Relaxed structures: P-3m1 La2O3(0001) on Pm-3m SrTiO3(100)

6 cells of La2O3(0001) on 5 of SrTiO3(100), with [11-20] along [010]; the film is strained by −0.6% and −4.3% in the plane and +3.2% along its normal. The learned potential PET-MAD placed the film on the substrate, for up to three pairs of terminations. DFT then relaxed up to 6 Å on each side of the interface, with the rest of the substrate held and the rest of the film rigid, and the same atoms of each slab alone.

The interface (36 La, 129 O, 25 Sr and 25 Ti atoms), relaxed in r2SCAN+rVV10:
215
Lattice="3.902 0 0 0 19.5099 0 0 0 50.4" pbc="T T F"
O 1.948 1.948 6.883
O 1.948 5.85 6.883
O 1.948 9.752 6.883
O 1.948 13.654 6.883
O 1.948 17.556 6.883
Sr 0.004 0.002 7.092
Sr 0.004 3.904 7.092
Sr 0.004 7.806 7.092
Sr 0.004 11.708 7.092
Sr 0.004 15.61 7.092
O 3.901 1.949 8.829
Ti 1.952 1.952 8.784
O 1.95 3.9 8.828
Ti 1.952 5.854 8.784
O 3.901 5.851 8.829
O 1.95 7.802 8.828
Ti 1.952 9.756 8.784
O 3.901 9.753 8.829
O 1.95 11.704 8.828
Ti 1.952 13.658 8.784
O 3.901 13.655 8.829
O 1.95 15.606 8.828
Ti 1.952 17.56 8.784
O 3.901 17.557 8.829
O 1.95 19.508 8.828
Sr 0.002 0.001 10.837
O 1.95 1.949 10.795
Sr 0.002 3.903 10.837
O 1.95 5.851 10.795
Sr 0.002 7.805 10.837
O 1.95 9.753 10.795
Sr 0.002 11.707 10.837
O 1.95 13.655 10.795
Sr 0.002 15.609 10.837
O 1.95 17.557 10.795
O 1.951 0 12.73
O 0 1.951 12.73
Ti 1.951 1.951 12.73
O 1.951 3.902 12.73
O 0 5.853 12.73
Ti 1.951 5.853 12.73
O 1.951 7.804 12.73
O 0 9.755 12.73
Ti 1.951 9.755 12.73
O 1.951 11.706 12.73
O 0 13.657 12.73
Ti 1.951 13.657 12.73
O 1.951 15.608 12.73
O 0 17.559 12.73
Ti 1.951 17.559 12.73
Sr 0 0 14.681
O 1.951 1.951 14.681
Sr 0 3.902 14.681
O 1.951 5.853 14.681
Sr 0 7.804 14.681
O 1.951 9.755 14.681
Sr 0 11.706 14.681
O 1.951 13.657 14.681
Sr 0 15.608 14.681
O 1.951 17.559 14.681
O 1.951 0 16.632
O 0 1.951 16.632
Ti 1.951 1.951 16.632
O 1.951 3.902 16.632
O 0 5.853 16.632
Ti 1.951 5.853 16.632
O 1.951 7.804 16.632
O 0 9.755 16.632
Ti 1.951 9.755 16.632
O 1.951 11.706 16.632
O 0 13.657 16.632
Ti 1.951 13.657 16.632
O 1.951 15.608 16.632
O 0 17.559 16.632
Ti 1.951 17.559 16.632
Sr 0 0 18.583
O 1.951 1.951 18.583
Sr 0 3.902 18.583
O 1.951 5.853 18.583
Sr 0 7.804 18.583
O 1.951 9.755 18.583
Sr 0 11.706 18.583
O 1.951 13.657 18.583
Sr 0 15.608 18.583
O 1.951 17.559 18.583
Ti 1.934 1.936 20.533
O 3.891 1.942 20.509
O 0.016 5.862 20.534
O 1.969 7.832 20.514
O 0.006 13.666 20.527
Ti 1.94 13.655 20.5
O 1.957 15.626 20.463
O 0 17.558 20.547
Ti 1.932 17.567 20.498
O 1.951 19.48 20.46
O 1.952 3.899 20.579
Ti 1.936 5.847 20.574
Ti 1.947 9.708 20.555
O 0.024 9.787 20.567
O 1.966 11.73 20.594
Sr 3.872 0.015 22.446
O 1.91 1.749 22.425
Sr 3.876 3.876 22.444
O 1.949 13.863 22.446
Sr 3.876 15.662 22.398
O 1.989 5.96 22.483
Sr 0.016 11.651 22.458
O 1.946 17.534 22.492
Sr 0.012 7.71 22.636
O 2.006 9.739 22.56
O 1.922 3.8 24.02
O 1.976 11.895 24.294
Ti 1.928 13.755 24.317
Ti 1.95 1.941 24.42
O 0.058 5.754 24.37
O 0.004 13.841 24.446
Ti 1.879 17.597 24.417
O 1.914 19.481 24.443
O 3.843 1.918 24.453
Ti 1.863 5.639 24.501
Ti 2.017 9.677 24.504
O 1.982 15.695 24.542
O 3.891 17.606 24.533
O 2.013 7.863 24.599
O 0.078 9.935 24.628
O 1.818 1.814 26.316
O 2.046 4.902 26.266
La 0.031 12.164 26.261
O 1.973 13.691 26.346
O 2.086 10.354 26.392
O 1.995 17.623 26.421
La 3.499 15.724 26.549
La 0.013 19.337 26.501
La 0.025 3.411 26.922
O 0.248 7.235 27.161
La 0.176 9.352 27.34
La 2.192 6.38 27.959
O 0.237 11.641 28.611
O 2.777 15.349 28.615
O 0.248 18.627 28.606
O 2.974 2.351 28.717
O 0.312 5.006 28.773
O 2.22 8.692 28.89
La 2.427 17.349 30.074
La 0.437 0.991 30.233
La 2.301 10.893 30.209
La 0.417 14.131 30.164
La 2.459 4.089 30.362
La 0.373 7.615 30.441
O 2.329 6.45 30.871
O 2.389 13.084 30.898
O 0.47 16.295 30.885
O 0.356 9.776 31.008
O 2.412 19.508 30.956
O 0.495 3.175 31.119
O 0.434 1.027 32.776
O 2.385 4.279 32.776
O 0.434 7.53 32.776
O 2.385 10.782 32.776
O 0.434 14.034 32.776
O 2.385 17.285 32.776
La 0.435 3.239 33.473
La 2.386 6.491 33.473
La 0.435 9.742 33.473
La 2.386 12.994 33.473
La 0.435 16.246 33.473
La 2.386 19.497 33.473
O 2.385 2.127 35.022
O 0.434 5.379 35.022
O 2.385 8.631 35.022
O 0.434 11.882 35.022
O 2.385 15.134 35.022
O 0.434 18.386 35.022
La 0.436 1.016 36.57
La 2.387 4.268 36.57
La 0.436 7.519 36.57
La 2.387 10.771 36.57
La 0.436 14.023 36.57
La 2.387 17.274 36.57
O 0.436 3.228 37.268
O 2.387 6.48 37.268
O 0.436 9.732 37.268
O 2.387 12.983 37.268
O 0.436 16.235 37.268
O 2.387 19.487 37.268
O 0.435 1.003 39.035
O 2.386 4.255 39.035
O 0.435 7.507 39.035
O 2.386 10.758 39.035
O 0.435 14.01 39.035
O 2.386 17.262 39.035
La 0.433 3.211 39.747
La 2.384 6.462 39.747
La 0.433 9.714 39.747
La 2.384 12.966 39.747
La 0.433 16.217 39.747
La 2.384 19.469 39.747
O 2.389 2.088 41.29
O 0.438 5.34 41.29
O 2.389 8.592 41.29
O 0.438 11.844 41.29
O 2.389 15.095 41.29
O 0.438 18.347 41.29
La 0.435 0.932 42.866
La 2.386 4.184 42.866
La 0.435 7.436 42.866
La 2.386 10.687 42.866
La 0.435 13.939 42.866
La 2.386 17.191 42.866
O 0.438 3.136 43.555
O 2.389 6.388 43.555
O 0.438 9.64 43.555
O 2.389 12.891 43.555
O 0.438 16.143 43.555
O 2.389 19.395 43.555

The strained slab of P-3m1 La2O3(0001) alone (36 La and 54 O atoms), relaxed in r2SCAN+rVV10:
90
Lattice="3.902 0 0 0 19.5099 0 0 0 30.24" pbc="T T F"
O 0.445 1.132 6.608
O 2.395 4.384 6.606
O 0.444 7.635 6.608
O 2.395 10.887 6.608
O 0.446 14.138 6.607
O 2.397 17.39 6.607
La 2.395 0.088 7.281
La 0.443 3.341 7.279
La 2.395 6.591 7.281
La 0.444 9.843 7.28
La 2.397 13.095 7.28
La 0.446 16.347 7.28
O 2.398 2.184 8.84
O 0.446 5.434 8.839
O 2.397 8.687 8.84
O 0.445 11.939 8.84
O 2.397 15.19 8.839
O 0.448 18.441 8.839
La 0.445 1.053 10.382
La 2.396 4.304 10.382
La 0.445 7.557 10.383
La 2.396 10.808 10.382
La 0.445 14.059 10.383
La 2.396 17.311 10.383
O 2.397 0.012 11.084
O 0.445 3.263 11.084
O 2.396 6.515 11.084
O 0.445 9.766 11.084
O 2.396 13.018 11.084
O 0.445 16.27 11.084
O 0.445 1.036 12.875
O 2.396 4.287 12.875
O 0.445 7.539 12.875
O 2.396 10.791 12.875
O 0.445 14.042 12.875
O 2.396 17.294 12.875
La 0.446 3.248 13.571
La 2.397 6.499 13.571
La 0.446 9.751 13.571
La 2.397 13.003 13.571
La 0.446 16.254 13.571
La 2.397 19.506 13.571
O 2.396 2.136 15.121
O 0.445 5.388 15.121
O 2.396 8.639 15.121
O 0.445 11.891 15.121
O 2.396 15.143 15.121
O 0.445 18.394 15.121
La 0.447 1.025 16.668
La 2.398 4.277 16.668
La 0.447 7.528 16.668
La 2.398 10.78 16.668
La 0.447 14.031 16.668
La 2.398 17.283 16.668
O 0.447 3.237 17.367
O 2.398 6.489 17.367
O 0.447 9.741 17.367
O 2.398 12.992 17.367
O 0.447 16.244 17.367
O 2.398 19.495 17.367
O 0.447 1.012 19.134
O 2.398 4.264 19.134
O 0.447 7.515 19.134
O 2.398 10.767 19.134
O 0.447 14.019 19.134
O 2.398 17.27 19.134
La 0.444 3.22 19.845
La 2.395 6.471 19.845
La 0.444 9.723 19.845
La 2.395 12.974 19.845
La 0.444 16.226 19.845
La 2.395 19.478 19.845
O 2.401 2.097 21.388
O 0.45 5.349 21.388
O 2.401 8.601 21.388
O 0.45 11.852 21.388
O 2.401 15.104 21.388
O 0.45 18.356 21.388
La 0.446 0.941 22.964
La 2.397 4.193 22.964
La 0.446 7.444 22.964
La 2.397 10.696 22.964
La 0.446 13.948 22.964
La 2.397 17.199 22.964
O 0.449 3.145 23.654
O 2.4 6.397 23.654
O 0.449 9.648 23.654
O 2.4 12.9 23.654
O 0.449 16.152 23.654
O 2.4 19.403 23.654

The interface (36 La, 129 O, 25 Sr and 25 Ti atoms), relaxed in r2SCAN+rVV10:
215
Lattice="3.902 0 0 0 19.5099 0 0 0 50.4" pbc="T T F"
O 1.989 0.035 6.819
O 0.046 1.98 6.825
O 1.989 3.937 6.819
O 0.046 5.881 6.825
O 1.989 7.839 6.819
O 0.046 9.783 6.825
O 1.989 11.741 6.819
O 0.046 13.685 6.825
O 1.989 15.643 6.819
O 0.046 17.587 6.825
Ti 1.89 1.905 6.912
Ti 1.89 5.806 6.912
Ti 1.89 9.708 6.912
Ti 1.89 13.61 6.912
Ti 1.89 17.512 6.912
Sr 3.867 3.886 8.652
Sr 3.867 7.787 8.652
Sr 3.867 11.69 8.652
Sr 3.867 15.591 8.652
Sr 3.867 19.494 8.652
O 1.97 1.957 8.753
O 1.97 5.859 8.753
O 1.97 9.761 8.753
O 1.97 13.663 8.753
O 1.97 17.565 8.753
O 1.979 0 10.704
Ti 1.908 1.948 10.721
O 0.022 1.952 10.703
O 1.979 3.902 10.704
Ti 1.908 5.85 10.721
O 0.022 5.854 10.703
O 1.979 7.804 10.704
O 0.022 9.756 10.703
Ti 1.908 9.752 10.721
O 1.979 11.707 10.704
O 0.022 13.658 10.703
Ti 1.908 13.654 10.721
O 1.979 15.608 10.704
O 0.022 17.56 10.703
Ti 1.908 17.556 10.721
Sr 0 0 12.643
O 1.951 1.951 12.643
Sr 0 3.902 12.643
O 1.951 5.853 12.643
Sr 0 7.804 12.643
O 1.951 9.755 12.643
Sr 0 11.706 12.643
O 1.951 13.657 12.643
Sr 0 15.608 12.643
O 1.951 17.559 12.643
O 1.951 0 14.593
O 0 1.951 14.593
Ti 1.951 1.951 14.593
O 1.951 3.902 14.593
O 0 5.853 14.593
Ti 1.951 5.853 14.593
O 1.951 7.804 14.593
O 0 9.755 14.593
Ti 1.951 9.755 14.593
O 1.951 11.706 14.593
O 0 13.657 14.593
Ti 1.951 13.657 14.593
O 1.951 15.608 14.593
O 0 17.559 14.593
Ti 1.951 17.559 14.593
Sr 0 0 16.544
O 1.951 1.951 16.544
Sr 0 3.902 16.544
O 1.951 5.853 16.544
Sr 0 7.804 16.544
O 1.951 9.755 16.544
Sr 0 11.706 16.544
O 1.951 13.657 16.544
Sr 0 15.608 16.544
O 1.951 17.559 16.544
O 1.951 0 18.495
O 0 1.951 18.495
Ti 1.951 1.951 18.495
O 1.951 3.902 18.495
O 0 5.853 18.495
Ti 1.951 5.853 18.495
O 1.951 7.804 18.495
O 0 9.755 18.495
Ti 1.951 9.755 18.495
O 1.951 11.706 18.495
O 0 13.657 18.495
Ti 1.951 13.657 18.495
O 1.951 15.608 18.495
O 0 17.559 18.495
Ti 1.951 17.559 18.495
Sr 3.901 0.014 20.403
Sr 0.009 3.913 20.444
Sr 3.9 7.763 20.41
O 1.929 9.785 20.426
Sr 3.897 11.7 20.373
O 1.966 13.657 20.42
Sr 3.895 15.612 20.373
O 1.915 17.541 20.42
O 1.99 1.987 20.467
O 1.965 5.814 20.465
O 1.95 7.852 22.326
O 1.936 11.73 22.323
O 0.012 13.661 22.348
O 1.94 15.587 22.317
O 3.857 17.538 22.343
O 1.951 19.47 22.343
O 0.052 1.961 22.413
O 0.02 5.836 22.431
Ti 1.939 9.765 22.383
O 3.873 9.789 22.359
Ti 1.933 13.653 22.375
Ti 1.943 17.531 22.39
Ti 1.956 1.928 22.478
Ti 1.963 5.844 22.525
O 1.966 3.897 22.624
Sr 3.803 11.74 24.048
Sr 0.078 7.881 24.073
Sr 0.017 15.567 24.059
Sr 0.015 19.414 24.097
O 1.788 17.431 24.332
O 2.127 1.706 24.367
Sr 3.822 3.807 24.357
O 2.002 6.144 24.382
O 1.857 9.883 24.367
O 2.038 13.659 24.359
O 3.345 18.558 26.432
O 0.474 2.255 26.484
O 0.533 8.197 26.486
O 3.261 11.646 26.476
O 0.492 15.163 26.454
O 2.713 4.848 26.832
La 1.306 10.412 26.916
La 2.466 13.878 26.947
La 2.471 1.129 27.023
La 1.339 17.317 26.967
La 2.501 7.114 27.159
La 0.717 4.05 27.843
O 2.533 9.322 28.719
O 1.146 12.754 28.664
O 2.524 16.017 28.71
O 1.195 19.278 28.747
O 0.749 6.274 28.84
O 2.675 2.791 28.915
La 2.741 11.615 30.24
La 0.84 14.833 30.23
La 0.748 8.377 30.288
La 2.762 18.029 30.285
La 0.84 1.68 30.383
La 2.725 5.123 30.454
O 0.777 4.013 30.957
O 0.804 10.573 30.979
O 2.777 13.791 30.986
O 0.822 17.025 31.017
O 2.787 0.714 31.114
O 2.701 7.293 31.06
O 0.802 1.797 32.824
O 2.753 5.049 32.824
O 0.802 8.3 32.824
O 2.753 11.552 32.824
O 0.802 14.803 32.824
O 2.753 18.055 32.824
La 2.755 0.757 33.52
La 0.804 4.009 33.52
La 2.755 7.261 33.52
La 0.804 10.512 33.52
La 2.755 13.764 33.52
La 0.804 17.016 33.52
O 2.753 2.897 35.07
O 0.802 6.149 35.07
O 2.753 9.401 35.07
O 0.802 12.652 35.07
O 2.753 15.904 35.07
O 0.802 19.156 35.07
La 0.804 1.786 36.618
La 2.755 5.038 36.618
La 0.804 8.29 36.618
La 2.755 11.541 36.618
La 0.804 14.793 36.618
La 2.755 18.044 36.618
O 2.756 0.747 37.316
O 0.805 3.998 37.316
O 2.756 7.25 37.316
O 0.805 10.502 37.316
O 2.756 13.753 37.316
O 0.805 17.005 37.316
O 0.804 1.774 39.083
O 2.755 5.025 39.083
O 0.804 8.277 39.083
O 2.755 11.528 39.083
O 0.804 14.78 39.083
O 2.755 18.032 39.083
La 2.752 0.729 39.794
La 0.801 3.981 39.794
La 2.752 7.232 39.794
La 0.801 10.484 39.794
La 2.752 13.736 39.794
La 0.801 16.987 39.794
O 2.758 2.859 41.338
O 0.807 6.11 41.338
O 2.758 9.362 41.338
O 0.807 12.614 41.338
O 2.758 15.865 41.338
O 0.807 19.117 41.338
La 0.804 1.702 42.914
La 2.755 4.954 42.914
La 0.804 8.206 42.914
La 2.755 11.457 42.914
La 0.804 14.709 42.914
La 2.755 17.961 42.914
O 2.757 0.655 43.603
O 0.806 3.906 43.603
O 2.757 7.158 43.603
O 0.806 10.41 43.603
O 2.757 13.661 43.603
O 0.806 16.913 43.603
